Relaxed structures from a DFT study of these cases:
- tricarbonyl(trimethylenemethane)ruthenium adsorbed on a full inhibitor layer of butanoic acid (bound by nPrCOOH + NH2* → C4H7O2* + NH3; 4.3 per nm²) on amorphous Si3N4 with 4.3 NH2 and 4.3 NH per nm²
- the reaction [C4H7O2]* + Ru(tmm)(CO)3 → [C4H7O2]Ru(tmm)(CO)2* + CO (Ru(tmm)(CO)3 = tricarbonyl(trimethylenemethane)ruthenium) at a full inhibitor layer of butanoic acid (bound by nPrCOOH + NH2* → C4H7O2* + NH3; 4.3 per nm²) on amorphous Si3N4 with 4.3 NH2 and 4.3 NH per nm²
- the reaction N-H* + Ru(tmm)(CO)3 → N-Ru(CO)3(tmm·H)* (Ru(tmm)(CO)3 = tricarbonyl(trimethylenemethane)ruthenium) at a full inhibitor layer of butanoic acid (bound by nPrCOOH + NH2* → C4H7O2* + NH3; 4.3 per nm²) on amorphous Si3N4 with 4.3 NH2 and 4.3 NH per nm²
- the reaction Ru(tmm)(CO)3 → Ru(tmm)(CO)2* + CO (Ru(tmm)(CO)3 = tricarbonyl(trimethylenemethane)ruthenium) at a full inhibitor layer of butanoic acid (bound by nPrCOOH + NH2* → C4H7O2* + NH3; 4.3 per nm²) on amorphous Si3N4 with 4.3 NH2 and 4.3 NH per nm²
- tricarbonyl(trimethylenemethane)ruthenium adsorbed on a full inhibitor layer of butanoic acid (bound by nPrCOOH + NH2* → C4H7O2* + NH3; 4.3 per nm²), less one molecule per cell, on amorphous Si3N4 with 4.3 NH2 and 4.3 NH per nm²
- the reaction Ru(tmm)(CO)3 → Ru(tmm)(CO)2* + CO (Ru(tmm)(CO)3 = tricarbonyl(trimethylenemethane)ruthenium) at a full inhibitor layer of butanoic acid (bound by nPrCOOH + NH2* → C4H7O2* + NH3; 4.3 per nm²), less one molecule per cell, on amorphous Si3N4 with 4.3 NH2 and 4.3 NH per nm²
- the reaction [C4H7O2]* + Ru(tmm)(CO)3 → [C4H7O2]Ru(tmm)(CO)2* + CO (Ru(tmm)(CO)3 = tricarbonyl(trimethylenemethane)ruthenium) at a full inhibitor layer of butanoic acid (bound by nPrCOOH + NH2* → C4H7O2* + NH3; 4.3 per nm²), less one molecule per cell, on amorphous Si3N4 with 4.3 NH2 and 4.3 NH per nm²
- the reaction N-H* + Ru(tmm)(CO)3 → N-Ru(CO)3(tmm·H)* (Ru(tmm)(CO)3 = tricarbonyl(trimethylenemethane)ruthenium) at a full inhibitor layer of butanoic acid (bound by nPrCOOH + NH2* → C4H7O2* + NH3; 4.3 per nm²), less one molecule per cell, on amorphous Si3N4 with 4.3 NH2 and 4.3 NH per nm²

They can include metastable forms and reference structures, such as a clean host or a free molecule. Learned potentials proposed many of the starting structures, and made any amorphous part.

A slab (C23H54N42O11RuSi31), relaxed in r2SCAN+rVV10 with the first 39 atoms held:
162
Lattice="10.7284 0 0 0.5929 10.8538 0 0 0 30" pbc="T T F"
H 2.188 4.547 6
H 5.754 2.33 6.18
H 10.494 4.261 6.169
H 3.997 7.335 6.398
H 6.981 8.052 6.418
H 3.483 2.948 6.589
H 6.258 10.457 6.727
H 5.228 4.859 6.786
Si 1.007 4.577 6.898
H 1.956 8.568 7.009
H 10.335 1.802 7.178
N 3.734 6.919 7.282
Si 5.192 1.868 7.478
N 3.711 2.662 7.536
N 8.811 6.255 7.483
H 2.967 10.382 7.474
N 5.474 0.144 7.553
H 8.732 0.884 7.606
H 11.187 8.916 7.608
N 0.959 6.191 7.706
Si 7.428 7.49 7.714
N 8.138 0.096 7.828
Si 4.791 5.75 7.882
Si 2.231 7.385 7.867
N 10.335 8.554 8.019
N 1.193 3.546 8.275
Si 10.277 6.88 8.401
N 3.258 10.443 8.433
Si 10.619 2.415 8.501
N 6.178 6.616 8.522
Si 6.697 0.455 8.707
N 6.376 2.136 8.839
Si 2.889 3.427 8.774
Si 9.291 9.658 8.783
Si 8.696 4.95 8.914
N 7.897 8.588 8.904
N 9.094 3.269 8.985
N 3.942 4.813 9.137
N 2.371 7.853 9.543
Si 2.265 0.798 9.614
N 0.546 1.142 9.557
Si 3.478 9.263 9.638
Si 7.491 3.034 9.835
N 9.803 5.959 9.784
N 7.269 4.741 9.881
N 3.087 2.265 9.994
N 4.976 8.646 10.03
Si 6.635 8.921 10.036
Si 6.419 6.198 10.216
N 7.108 10.531 10.34
N 9.65 10.531 10.302
Si 3.932 5.086 10.83
N 3.412 10.563 10.812
Si 10.526 0.272 10.891
Si 1.962 7.07 11.107
N 7.024 7.593 11.096
N 5.005 6.289 11.233
N 2.303 5.342 11.278
Si 10.03 5.75 11.449
N 7.758 2.466 11.461
Si 8.438 10.327 11.497
Si 3.667 2.452 11.613
N 4.662 3.793 11.639
Si 4.7 7.939 11.637
N 0.96 9.69 11.616
N 10.528 4.117 11.822
N 11.106 7.056 11.75
N 3.029 7.997 12.147
N 4.743 1.252 12.182
N 10.477 1.375 12.252
Si 9.413 2.784 12.299
Si 1.448 4.236 12.326
N 8.964 8.851 12.329
Si 4.369 10.703 12.264
Si 10.637 8.573 12.428
Si 6.444 1.714 12.485
N 8.685 5.99 12.47
Si 7.947 7.494 12.497
N 2.22 2.699 12.558
H 4.893 4.109 12.579
N 5.264 9.275 12.619
N 7.406 0.375 12.881
Si 2.13 9.364 12.851
Si 1.265 1.395 13.181
H 8.607 5.329 13.242
N 2.929 10.842 13.321
H 5.553 9.14 13.579
H 7.843 10.686 13.718
O 6.241 2.704 13.841
N 9.01 3.299 13.882
O 1.35 4.911 13.887
N 0.849 8.806 13.877
O 7.098 7.636 13.955
O 3.566 5.185 14.145
H 8.395 2.738 14.45
H 9.816 3.567 14.432
C 2.44 5.248 14.589
H 0.912 8.093 14.588
O 0.728 1.707 14.72
C 5.806 2.155 14.997
H 3.555 7.892 15.043
O 5.655 0.959 15.135
C 7.822 7.759 15.093
O 8.981 7.419 15.165
H 4.627 3.694 15.742
C 1.489 1.638 15.839
H 6.404 9.163 15.824
O 2.458 2.333 16.011
H 6.334 3.939 16.006
C 2.116 5.672 15.999
H 1.152 6.192 16
C 5.544 3.181 16.055
C 3.318 7.906 16.111
H 9.432 9.841 16.097
H 2.374 8.442 16.243
C 7.037 8.363 16.223
H 1.467 10.541 16.224
H 1.951 4.728 16.535
H 4.172 5.969 16.513
H 7.514 0.053 16.597
H 6.353 7.584 16.583
H 4.092 8.482 16.621
C 3.222 6.489 16.658
C 0.945 0.62 16.796
O 9.839 3.954 16.793
C 8.757 10.09 16.92
H 10.633 0.899 17
C 7.93 8.881 17.342
H 4.691 1.75 17.385
C 5.386 2.588 17.446
H 3.048 6.524 17.738
H 8.591 8.072 17.66
H 2.803 0.327 17.815
H 6.345 2.179 17.781
C 9.76 4.477 17.808
H 9.365 10.451 17.752
C 1.749 0.459 18.075
H 3.878 3.962 18.146
H 0.698 7.114 18.182
H 7.299 9.138 18.198
C 4.873 3.618 18.441
H 1.895 2.568 18.533
H 5.522 4.494 18.487
H 2.024 10.392 18.574
C 1.588 1.642 19.021
H 1.777 5.058 19.035
C 10.86 7.158 19.104
H 0.545 1.752 19.332
H 10.292 8.065 19.271
H 4.798 3.201 19.447
C 7.953 6.035 19.448
O 6.916 6.519 19.415
Ru 9.707 5.277 19.545
H 2.194 1.521 19.922
C 1.181 5.15 19.935
C 0.583 6.412 20.237
C 9.206 3.674 20.453
H 1.442 4.481 20.746
O 8.937 2.718 21.024
C 10.412 6.404 21.349
H 9.837 7.297 21.561
H 10.637 5.769 22.197

A slab (C23H54N42O11RuSi31), relaxed in r2SCAN+rVV10 with the first 39 atoms held:
162
Lattice="10.7284 0 0 0.5929 10.8538 0 0 0 30" pbc="T T F"
H 2.188 4.547 6
H 5.754 2.33 6.18
H 10.494 4.261 6.169
H 3.997 7.335 6.398
H 6.981 8.052 6.418
H 3.483 2.948 6.589
H 6.258 10.457 6.727
H 5.228 4.859 6.786
Si 1.007 4.577 6.898
H 1.956 8.568 7.009
H 10.335 1.802 7.178
N 3.734 6.919 7.282
Si 5.192 1.868 7.478
N 3.711 2.662 7.536
N 8.811 6.255 7.483
H 2.967 10.382 7.474
N 5.474 0.144 7.553
H 8.732 0.884 7.606
H 11.187 8.916 7.608
N 0.959 6.191 7.706
Si 7.428 7.49 7.714
N 8.138 0.096 7.828
Si 4.791 5.75 7.882
Si 2.231 7.385 7.867
N 10.335 8.554 8.019
N 1.193 3.546 8.275
Si 10.277 6.88 8.401
N 3.258 10.443 8.433
Si 10.619 2.415 8.501
N 6.178 6.616 8.522
Si 6.697 0.455 8.707
N 6.376 2.136 8.839
Si 2.889 3.427 8.774
Si 9.291 9.658 8.783
Si 8.696 4.95 8.914
N 7.897 8.588 8.904
N 9.094 3.269 8.985
N 3.942 4.813 9.137
N 2.371 7.853 9.543
Si 2.264 0.797 9.613
N 0.546 1.144 9.56
Si 3.478 9.262 9.637
Si 7.491 3.034 9.835
N 9.801 5.959 9.787
N 7.27 4.741 9.883
N 3.085 2.263 9.991
N 4.977 8.645 10.028
Si 6.636 8.92 10.038
Si 6.419 6.198 10.217
N 7.109 10.531 10.34
N 9.65 10.537 10.302
Si 3.931 5.085 10.828
N 3.411 10.562 10.812
Si 10.528 0.273 10.894
Si 1.962 7.068 11.105
N 7.026 7.591 11.098
N 5.004 6.288 11.233
N 2.3 5.338 11.27
N 7.757 2.468 11.464
Si 10.028 5.751 11.453
Si 8.438 10.33 11.496
Si 3.665 2.451 11.607
N 4.663 3.79 11.632
Si 4.698 7.938 11.635
N 0.964 9.69 11.612
N 11.106 7.057 11.748
N 10.524 4.117 11.832
N 3.028 7.994 12.144
N 4.741 1.251 12.171
N 10.476 1.372 12.261
Si 9.41 2.781 12.304
Si 1.449 4.234 12.323
N 8.967 8.855 12.324
Si 4.368 10.702 12.263
Si 10.639 8.575 12.423
Si 6.437 1.715 12.481
N 8.69 5.998 12.486
Si 7.947 7.501 12.504
N 2.219 2.695 12.555
H 4.887 4.108 12.573
N 5.262 9.275 12.616
Si 2.132 9.362 12.85
N 7.398 0.376 12.882
Si 1.265 1.393 13.189
H 8.619 5.345 13.263
N 2.93 10.84 13.322
H 5.542 9.134 13.578
H 7.833 10.679 13.713
O 6.234 2.709 13.837
N 9.008 3.276 13.899
O 1.374 4.923 13.876
N 0.846 8.812 13.873
O 7.116 7.674 13.963
O 3.6 5.155 14.085
H 8.374 2.703 14.436
H 9.832 3.462 14.458
C 2.485 5.258 14.549
H 0.895 8.116 14.602
O 0.764 1.727 14.736
H 3.753 7.782 14.862
C 5.729 2.172 14.969
O 5.497 0.986 15.078
C 7.845 7.916 15.086
O 8.977 7.517 15.221
H 6.48 9.47 15.587
C 1.568 1.621 15.834
H 4.59 3.715 15.762
H 9.577 10.054 15.845
C 2.196 5.728 15.945
H 1.249 6.275 15.948
C 3.489 7.896 15.917
C 5.507 3.186 16.045
H 6.302 3.937 15.994
H 2.563 8.47 15.981
H 1.608 10.46 15.969
H 7.687 0.384 16.092
O 2.409 2.448 16.083
C 7.086 8.718 16.103
H 4.264 8.487 16.402
H 10.364 4.561 16.464
H 2.02 4.799 16.5
H 4.254 5.967 16.499
C 3.323 6.534 16.574
H 6.375 8.026 16.567
C 8.874 10.46 16.577
C 1.233 0.421 16.666
H 8.602 4.118 16.733
H 3.268 0.027 17.197
H 0.273 0.641 17.151
C 9.586 4.271 17.16
C 7.971 9.375 17.152
H 8.862 0.08 17.372
H 4.633 1.761 17.364
C 5.365 2.566 17.426
H 3.112 6.657 17.641
H 8.581 8.611 17.636
C 2.291 0.037 17.692
H 6.314 2.099 17.715
H 7.322 9.8 17.923
O 0.475 7.871 17.984
H 2.686 9.865 18.011
H 3.942 3.986 18.209
H 1.282 4.223 18.308
C 9.937 3.576 18.359
C 10.576 6.996 18.375
C 4.926 3.584 18.466
H 5.616 4.429 18.525
H 2.514 1.981 18.625
O 6.775 6.721 18.718
C 7.831 6.29 18.828
C 2.325 0.947 18.912
H 7.868 3.214 18.907
C 0.451 3.966 18.951
Ru 9.562 5.51 19.034
C 8.866 3.392 19.289
H 1.371 0.912 19.444
H 4.856 3.136 19.459
H 3.108 0.641 19.609
H 0.713 3.561 19.921
H 9.087 2.973 20.263
C 9.758 5.918 20.892
O 9.896 6.123 22.009

A slab (C23H54N42O11RuSi31), relaxed in r2SCAN+rVV10 with the first 39 atoms held:
162
Lattice="10.7284 0 0 0.5929 10.8538 0 0 0 30" pbc="T T F"
H 2.188 4.547 6
H 5.754 2.33 6.18
H 10.494 4.261 6.169
H 3.997 7.335 6.398
H 6.981 8.052 6.418
H 3.483 2.948 6.589
H 6.258 10.457 6.727
H 5.228 4.859 6.786
Si 1.007 4.577 6.898
H 1.956 8.568 7.009
H 10.335 1.802 7.178
N 3.734 6.919 7.282
Si 5.192 1.868 7.478
N 3.711 2.662 7.536
N 8.811 6.255 7.483
H 2.967 10.382 7.474
N 5.474 0.144 7.553
H 8.732 0.884 7.606
H 11.187 8.916 7.608
N 0.959 6.191 7.706
Si 7.428 7.49 7.714
N 8.138 0.096 7.828
Si 4.791 5.75 7.882
Si 2.231 7.385 7.867
N 10.335 8.554 8.019
N 1.193 3.546 8.275
Si 10.277 6.88 8.401
N 3.258 10.443 8.433
Si 10.619 2.415 8.501
N 6.178 6.616 8.522
Si 6.697 0.455 8.707
N 6.376 2.136 8.839
Si 2.889 3.427 8.774
Si 9.291 9.658 8.783
Si 8.696 4.95 8.914
N 7.897 8.588 8.904
N 9.094 3.269 8.985
N 3.942 4.813 9.137
N 2.371 7.853 9.543
Si 2.265 0.797 9.613
N 0.546 1.142 9.556
Si 3.478 9.262 9.638
Si 7.488 3.035 9.837
N 9.802 5.959 9.785
N 7.269 4.742 9.882
N 3.086 2.265 9.993
N 4.977 8.645 10.029
Si 6.635 8.921 10.036
Si 6.419 6.199 10.216
N 7.109 10.531 10.34
N 9.65 10.531 10.301
Si 3.932 5.086 10.83
N 3.411 10.563 10.812
Si 10.525 0.273 10.89
Si 1.964 7.069 11.106
N 7.025 7.594 11.098
N 5.005 6.289 11.233
N 2.303 5.34 11.273
Si 10.032 5.752 11.449
N 7.75 2.474 11.469
Si 8.439 10.325 11.496
Si 3.665 2.451 11.612
N 4.659 3.794 11.644
Si 4.7 7.939 11.637
N 0.96 9.694 11.619
N 11.108 7.058 11.747
N 10.528 4.117 11.822
N 3.03 7.996 12.145
N 4.742 1.252 12.176
N 10.471 1.378 12.247
Si 9.409 2.788 12.298
Si 1.449 4.236 12.324
N 8.967 8.851 12.329
Si 4.367 10.704 12.265
Si 10.64 8.573 12.427
Si 6.44 1.71 12.491
N 8.691 5.996 12.478
Si 7.949 7.497 12.5
N 2.218 2.696 12.558
H 4.876 4.113 12.587
N 5.262 9.277 12.618
N 7.406 0.372 12.878
Si 2.132 9.362 12.852
Si 1.259 1.392 13.177
H 8.618 5.331 13.247
N 2.927 10.842 13.322
H 5.562 9.146 13.574
H 7.847 10.682 13.715
O 6.227 2.671 13.875
N 8.997 3.305 13.881
O 1.36 4.916 13.876
N 0.852 8.799 13.878
O 7.098 7.651 13.953
O 3.579 5.176 14.137
H 8.31 2.789 14.409
H 9.803 3.495 14.465
C 2.453 5.254 14.579
H 0.923 8.078 14.58
O 0.702 1.699 14.709
C 5.73 2.078 14.988
O 5.576 0.877 15.063
H 3.711 7.838 15.063
C 7.796 7.794 15.105
O 8.944 7.425 15.217
H 4.486 3.557 15.742
C 1.444 1.609 15.843
H 6.391 9.248 15.751
C 2.116 5.691 15.976
H 1.17 6.241 15.954
O 2.361 2.354 16.073
C 5.397 3.048 16.077
H 6.167 3.825 16.112
C 3.391 7.878 16.109
H 9.415 9.881 16.147
H 1.381 10.49 16.134
H 2.453 8.438 16.154
C 6.992 8.446 16.192
H 8.465 4.477 16.442
H 1.898 4.759 16.51
H 6.277 7.691 16.537
H 7.491 0.124 16.556
H 4.155 5.92 16.597
C 0.936 0.532 16.749
C 3.216 6.475 16.675
H 4.132 8.448 16.67
C 8.705 10.16 16.93
H 10.649 0.829 17.044
H 8.723 2.771 17.093
C 8.911 3.836 17.194
H 4.553 1.495 17.266
H 9.778 6.347 17.297
C 7.836 8.977 17.341
C 5.176 2.375 17.424
H 3.382 10.766 17.613
H 2.978 6.534 17.742
H 8.462 8.172 17.735
H 6.135 2.015 17.812
C 10.124 4.27 17.817
H 9.277 10.53 17.784
C 1.812 0.262 17.958
C 10.204 5.682 18.04
H 3.515 3.583 18.074
H 7.162 9.273 18.15
C 4.508 3.298 18.431
H 1.585 9.147 18.366
H 1.997 1.199 18.49
H 5.082 4.213 18.587
H 11.043 6.068 18.608
H 10.438 2.384 18.846
O 6.345 6.497 18.835
C 10.587 3.456 18.896
C 1.777 10.087 18.89
C 7.223 5.783 19.015
Ru 8.698 4.604 19.295
H 0.82 10.443 19.282
H 4.394 2.807 19.399
H 0.709 3.791 19.478
H 2.425 9.87 19.74
C 7.703 3.133 20.017
O 7.148 2.225 20.435
C 9.239 5.35 20.971
O 9.605 5.802 21.955

A slab (C16H48N42O8Si31), relaxed in r2SCAN+rVV10 with the first 39 atoms held:
145
Lattice="10.7284 0 0 0.5929 10.8538 0 0 0 27.5" pbc="T T F"
H 2.188 4.547 6
H 5.754 2.33 6.18
H 10.494 4.261 6.169
H 3.997 7.335 6.398
H 6.981 8.052 6.417
H 3.483 2.948 6.589
H 6.258 10.457 6.727
H 5.228 4.859 6.786
Si 1.007 4.577 6.898
H 1.956 8.568 7.009
H 10.335 1.802 7.178
N 3.734 6.919 7.282
Si 5.192 1.868 7.478
N 3.711 2.662 7.536
N 8.811 6.255 7.483
H 2.967 10.382 7.474
N 5.474 0.144 7.553
H 8.732 0.884 7.605
H 11.187 8.916 7.608
N 0.959 6.191 7.706
Si 7.428 7.49 7.714
N 8.138 0.096 7.828
Si 4.791 5.75 7.882
Si 2.231 7.385 7.867
N 10.335 8.554 8.019
N 1.193 3.546 8.275
Si 10.277 6.88 8.401
N 3.258 10.443 8.433
Si 10.619 2.415 8.501
N 6.178 6.616 8.522
Si 6.697 0.455 8.707
N 6.376 2.136 8.839
Si 2.889 3.427 8.774
Si 9.291 9.658 8.783
Si 8.696 4.95 8.914
N 7.897 8.588 8.904
N 9.094 3.269 8.985
N 3.942 4.813 9.137
N 2.371 7.853 9.543
Si 2.266 0.798 9.614
N 0.547 1.144 9.559
Si 3.477 9.263 9.638
Si 7.491 3.034 9.836
N 9.802 5.959 9.784
N 7.269 4.741 9.881
N 3.088 2.265 9.994
N 4.976 8.645 10.029
Si 6.635 8.921 10.035
Si 6.418 6.198 10.216
N 7.108 10.532 10.339
N 9.65 10.535 10.301
Si 3.931 5.086 10.83
N 3.413 10.564 10.812
Si 10.527 0.272 10.892
Si 1.962 7.069 11.107
N 7.023 7.593 11.094
N 5.004 6.288 11.233
N 2.302 5.34 11.278
Si 10.03 5.749 11.448
N 7.757 2.469 11.465
Si 8.438 10.327 11.495
Si 3.665 2.451 11.615
N 4.658 3.794 11.645
Si 4.7 7.938 11.636
N 0.962 9.69 11.613
N 11.106 7.056 11.749
N 10.525 4.114 11.817
N 3.03 7.996 12.145
N 4.743 1.252 12.185
N 10.475 1.373 12.256
Si 9.412 2.784 12.3
Si 1.445 4.233 12.324
N 8.965 8.851 12.322
Si 4.369 10.702 12.264
Si 10.637 8.574 12.425
Si 6.444 1.713 12.488
N 8.685 5.99 12.47
Si 7.949 7.496 12.494
N 2.217 2.696 12.557
H 4.886 4.111 12.585
N 5.265 9.275 12.618
Si 2.131 9.362 12.849
N 7.405 0.373 12.88
Si 1.264 1.391 13.183
H 8.607 5.33 13.241
N 2.93 10.839 13.321
H 5.552 9.139 13.579
H 7.843 10.684 13.717
O 6.244 2.7 13.847
N 9.014 3.297 13.89
O 1.329 4.908 13.879
O 7.096 7.636 13.949
N 0.848 8.807 13.873
O 3.539 5.191 14.174
H 8.395 2.73 14.448
H 9.831 3.542 14.437
C 2.405 5.261 14.597
H 0.905 8.098 14.588
O 0.738 1.701 14.728
C 5.806 2.151 15.003
H 3.673 7.815 15.024
O 5.659 0.954 15.141
O 8.992 7.457 15.142
C 7.82 7.747 15.089
H 4.628 3.695 15.738
C 1.528 1.644 15.831
H 1.098 6.267 15.946
H 6.385 9.093 15.875
O 2.456 2.393 16.001
H 6.334 3.931 16.016
C 2.044 5.718 15.986
C 5.54 3.177 16.059
C 3.353 7.894 16.067
H 2.433 8.482 16.097
C 7.009 8.269 16.24
H 1.436 10.548 16.209
H 9.382 9.77 16.276
H 1.831 4.793 16.536
H 6.313 7.469 16.519
H 4.076 5.943 16.62
H 4.112 8.459 16.611
C 3.145 6.514 16.675
C 1.062 0.594 16.794
H 8.031 10.786 16.805
C 8.686 9.96 17.096
H 0.087 0.925 17.175
H 4.677 1.747 17.38
C 5.37 2.585 17.448
C 7.863 8.716 17.419
H 3.577 10.836 17.495
H 2.895 6.608 17.735
H 8.52 7.895 17.715
H 6.327 2.177 17.79
C 2.036 0.318 17.925
H 9.27 10.276 17.963
H 3.848 3.946 18.147
H 7.202 8.92 18.266
C 4.844 3.608 18.443
H 1.863 9.192 18.378
H 2.255 1.251 18.452
H 5.491 4.488 18.5
C 2.09 10.128 18.894
H 4.77 3.184 19.446
H 1.167 10.472 19.368
H 2.81 9.909 19.684

A slab (C16H48N42O8Si31), relaxed in r2SCAN+rVV10 with the first 39 atoms held:
145
Lattice="10.7284 0 0 0.5929 10.8538 0 0 0 27.5" pbc="T T F"
H 2.188 4.547 6
H 5.754 2.33 6.18
H 10.494 4.261 6.169
H 3.997 7.335 6.398
H 6.981 8.052 6.417
H 3.483 2.948 6.589
H 6.258 10.457 6.727
H 5.228 4.859 6.786
Si 1.007 4.577 6.898
H 1.956 8.568 7.009
H 10.335 1.802 7.178
N 3.734 6.919 7.282
Si 5.192 1.868 7.478
N 3.711 2.662 7.536
N 8.811 6.255 7.483
H 2.967 10.382 7.474
N 5.474 0.144 7.553
H 8.732 0.884 7.605
H 11.187 8.916 7.608
N 0.959 6.191 7.706
Si 7.428 7.49 7.714
N 8.138 0.096 7.828
Si 4.791 5.75 7.882
Si 2.231 7.385 7.867
N 10.335 8.554 8.019
N 1.193 3.546 8.275
Si 10.277 6.88 8.401
N 3.258 10.443 8.433
Si 10.619 2.415 8.501
N 6.178 6.616 8.522
Si 6.697 0.455 8.707
N 6.376 2.136 8.839
Si 2.889 3.427 8.774
Si 9.291 9.658 8.783
Si 8.696 4.95 8.914
N 7.897 8.588 8.904
N 9.094 3.269 8.985
N 3.942 4.813 9.137
N 2.371 7.853 9.543
Si 2.266 0.798 9.614
N 0.547 1.143 9.559
Si 3.478 9.262 9.637
Si 7.492 3.034 9.835
N 9.802 5.959 9.784
N 7.269 4.741 9.88
N 3.089 2.264 9.993
N 4.976 8.645 10.029
Si 6.635 8.92 10.035
Si 6.418 6.197 10.215
N 7.107 10.531 10.34
N 9.649 10.533 10.302
Si 3.93 5.086 10.83
N 3.413 10.563 10.812
Si 10.526 0.271 10.892
Si 1.961 7.07 11.108
N 7.024 7.592 11.093
N 5.004 6.288 11.232
N 2.301 5.34 11.277
Si 10.029 5.749 11.448
N 7.759 2.469 11.463
Si 8.437 10.328 11.497
Si 3.666 2.451 11.614
N 4.658 3.794 11.642
Si 4.7 7.938 11.636
N 0.96 9.688 11.614
N 10.524 4.115 11.819
N 11.105 7.055 11.751
N 3.029 7.996 12.146
N 4.743 1.253 12.186
N 10.476 1.372 12.256
Si 9.413 2.783 12.301
Si 1.445 4.233 12.323
N 8.963 8.852 12.327
Si 4.37 10.702 12.263
Si 10.636 8.573 12.429
Si 6.443 1.716 12.488
N 8.683 5.989 12.47
Si 7.946 7.495 12.494
N 2.217 2.697 12.553
H 4.89 4.11 12.582
N 5.265 9.275 12.618
Si 2.131 9.362 12.849
N 7.404 0.376 12.882
Si 1.265 1.392 13.181
H 8.608 5.334 13.245
N 2.931 10.839 13.319
H 5.548 9.138 13.579
H 7.844 10.688 13.72
O 6.246 2.714 13.837
N 9.021 3.288 13.895
O 1.333 4.9 13.883
O 7.086 7.627 13.946
N 0.85 8.807 13.875
O 3.543 5.19 14.173
H 9.843 3.541 14.431
H 8.425 2.701 14.459
C 2.411 5.239 14.605
H 0.911 8.1 14.593
O 0.749 1.698 14.731
C 5.832 2.178 15.008
O 8.978 7.448 15.144
C 7.804 7.732 15.089
H 3.53 7.864 15.104
O 5.685 0.984 15.163
C 1.568 1.61 15.812
H 4.682 3.739 15.758
O 2.535 2.316 15.949
H 6.354 9.059 15.885
H 6.397 3.966 15.984
C 2.057 5.647 16.011
H 1.097 6.172 16
C 5.599 3.219 16.058
C 3.267 7.872 16.166
C 6.987 8.239 16.244
H 1.585 10.499 16.172
H 2.324 8.412 16.28
H 9.347 9.76 16.28
H 1.879 4.7 16.537
H 6.301 7.43 16.52
H 4.099 5.931 16.588
C 3.146 6.454 16.706
H 4.031 8.441 16.698
C 1.095 0.558 16.77
H 7.988 10.762 16.815
H 0.069 0.818 17.058
C 8.65 9.941 17.103
H 4.716 1.856 17.439
C 7.841 8.689 17.422
C 5.469 2.645 17.459
H 3.021 0.222 17.634
H 6.413 2.172 17.748
H 8.508 7.873 17.71
H 2.931 6.483 17.778
C 1.992 0.359 17.981
H 9.232 10.262 17.969
H 4.102 4.129 18.234
H 7.181 8.88 18.273
H 2.233 2.447 18.501
C 5.081 3.709 18.474
H 5.8 4.534 18.486
H 2.295 10.282 18.476
C 1.925 1.514 18.972
H 0.907 1.642 19.35
H 5.029 3.297 19.483
H 2.579 1.34 19.829
